Relaxed structures from a DFT study of a free-standing 3.07 nm thick (111) film of CoSi2 (Fm-3m); 30 atomic layers, both faces Si-terminated and cut 0.77 Å above the next Co layer, with 8.2 F atoms/nm² adsorbed in an ordered layer on the top face

They can include metastable forms, forms that only their symmetry keeps from distorting, and reference structures, such as a clean host or a free molecule. Many lattices were held, and may come from another functional.

A film (10 Co, 1 F and 20 Si atoms), relaxed in PBEsol:
31
Lattice="3.757 0 0 1.8785 3.2536 0 0 0 44.1" pbc="T T F"
Si 3.757 2.174 7.566
Co 1.878 1.09 8.215
Si 3.757 0.006 8.983
Si 1.878 1.093 10.504
Co 3.756 0.009 11.286
Si 3.756 2.178 12.04
Si 3.754 0.018 13.587
Co 3.754 2.187 14.346
Si 1.875 1.104 15.104
Si 3.752 2.199 16.644
Co 1.873 1.116 17.405
Si 3.751 0.033 18.182
Si 1.87 1.129 19.704
Co 3.749 0.046 20.481
Si 3.749 2.217 21.249
Si 3.746 0.064 22.783
Co 3.746 2.234 23.549
Si 1.867 1.152 24.315
Si 3.741 2.256 25.853
Co 1.862 1.174 26.613
Si 3.74 0.091 27.406
Si 1.854 1.193 28.914
Co 3.732 0.11 29.704
Si 3.731 2.281 30.46
Si 3.726 0.125 31.988
Co 3.726 2.295 32.787
Si 1.846 1.212 33.429
Si 3.686 2.341 35.119
Co 1.806 1.257 35.661
Si 3.683 0.175 36.423
F 3.689 0.173 38.036

A film (10 Co, 1 F and 20 Si atoms), relaxed in PBEsol:
31
Lattice="3.757 0 0 1.8785 3.2536 0 0 0 44.1" pbc="T T F"
Si 3.762 2.172 7.599
Co 1.883 1.088 8.248
Si 0.005 0.003 9.016
Si 1.881 1.088 10.538
Co 0.003 0.004 11.319
Si 3.76 2.173 12.072
Si 3.755 0.006 13.62
Co 3.755 2.175 14.379
Si 1.876 1.09 15.136
Si 3.749 2.178 16.677
Co 1.87 1.094 17.437
Si 3.747 0.01 18.215
Si 1.861 1.099 19.737
Co 3.739 0.015 20.514
Si 3.737 2.185 21.282
Si 3.724 0.024 22.815
Co 3.723 2.194 23.581
Si 1.842 1.111 24.347
Si 3.699 2.21 25.886
Co 1.819 1.126 26.645
Si 3.696 0.043 27.437
Si 1.799 1.14 28.945
Co 3.676 0.056 29.737
Si 3.676 2.225 30.493
Si 3.673 0.059 32.018
Co 3.679 2.226 32.822
Si 1.794 1.145 33.446
Si 3.461 2.353 35.16
Co 1.579 1.27 35.663
Si 3.452 0.189 36.465
F 3.493 0.166 38.077

A film (10 Co, 1 F and 20 Si atoms), relaxed in PBEsol:
31
Lattice="3.757 0 0 1.8785 3.2536 0 0 0 44.1" pbc="T T F"
Si 3.769 2.172 7.578
Co 1.891 1.087 8.229
Si 0.012 0.003 8.999
Si 1.89 1.089 10.519
Co 0.012 0.004 11.305
Si 3.767 2.173 12.062
Si 3.754 0.003 13.608
Co 3.752 2.172 14.372
Si 1.873 1.087 15.135
Si 3.746 2.174 16.673
Co 1.867 1.09 17.44
Si 3.745 0.005 18.222
Si 1.86 1.089 19.744
Co 3.739 0.005 20.526
Si 3.739 2.175 21.298
Si 3.743 0.013 22.831
Co 3.744 2.183 23.601
Si 1.866 1.099 24.373
Si 3.747 2.185 25.909
Co 1.869 1.101 26.675
Si 3.747 0.016 27.472
Si 1.867 1.103 28.978
Co 3.745 0.019 29.774
Si 3.745 2.188 30.533
Si 3.743 0.017 32.061
Co 3.743 2.185 32.861
Si 1.865 1.101 33.506
Si 3.768 2.179 35.195
Co 1.89 1.095 35.738
Si 0.013 0.01 36.499
F 0.021 0.01 38.113

A film (10 Co, 1 F and 20 Si atoms), relaxed in PBEsol:
31
Lattice="3.757 0 0 1.8785 3.2536 0 0 0 44.1" pbc="T T F"
Si 3.76 2.172 7.595
Co 1.881 1.087 8.243
Si 0.003 0.003 9.011
Si 1.88 1.088 10.533
Co 3.758 0.004 11.314
Si 3.758 2.173 12.066
Si 3.756 0.006 13.614
Co 3.755 2.175 14.372
Si 1.876 1.091 15.13
Si 3.753 2.179 16.67
Co 1.875 1.094 17.43
Si 3.753 0.011 18.208
Si 1.876 1.102 19.73
Co 3.754 0.018 20.507
Si 3.755 2.189 21.275
Si 3.761 0.032 22.808
Co 3.762 2.203 23.574
Si 1.885 1.12 24.341
Si 3.775 2.224 25.879
Co 1.898 1.141 26.639
Si 3.777 0.058 27.431
Si 1.907 1.158 28.939
Co 3.787 0.076 29.731
Si 3.786 2.246 30.486
Si 3.788 0.088 32.012
Co 3.784 2.256 32.813
Si 1.91 1.175 33.445
Si 3.943 2.36 35.149
Co 2.068 1.278 35.668
Si 0.194 0.197 36.453
F 0.168 0.185 38.065

A film (10 Co, 1 F and 20 Si atoms), relaxed in r2SCAN:
31
Lattice="3.757 0 0 1.8785 3.2536 0 0 0 44.1" pbc="T T F"
Si 3.756 2.175 7.57
Co 1.878 1.09 8.224
Si 3.756 0.006 8.998
Si 1.88 1.091 10.512
Co 3.758 0.007 11.3
Si 3.759 2.176 12.061
Si 0.006 0.01 13.604
Co 3.764 2.179 14.363
Si 1.886 1.095 15.124
Si 3.771 2.183 16.667
Co 1.894 1.099 17.425
Si 0.016 0.015 18.203
Si 1.902 1.104 19.727
Co 0.025 0.02 20.505
Si 3.783 2.19 21.272
Si 0.034 0.026 22.806
Co 3.792 2.195 23.574
Si 1.915 1.111 24.335
Si 3.802 2.201 25.882
Co 1.925 1.118 26.637
Si 0.048 0.034 27.422
Si 1.934 1.123 28.936
Co 0.056 0.039 29.726
Si 3.814 2.208 30.487
Si 0.064 0.043 32.007
Co 3.821 2.212 32.813
Si 1.944 1.128 33.458
Si 3.851 2.23 35.154
Co 1.973 1.145 35.684
Si 0.096 0.062 36.429
F 0.095 0.061 38.034
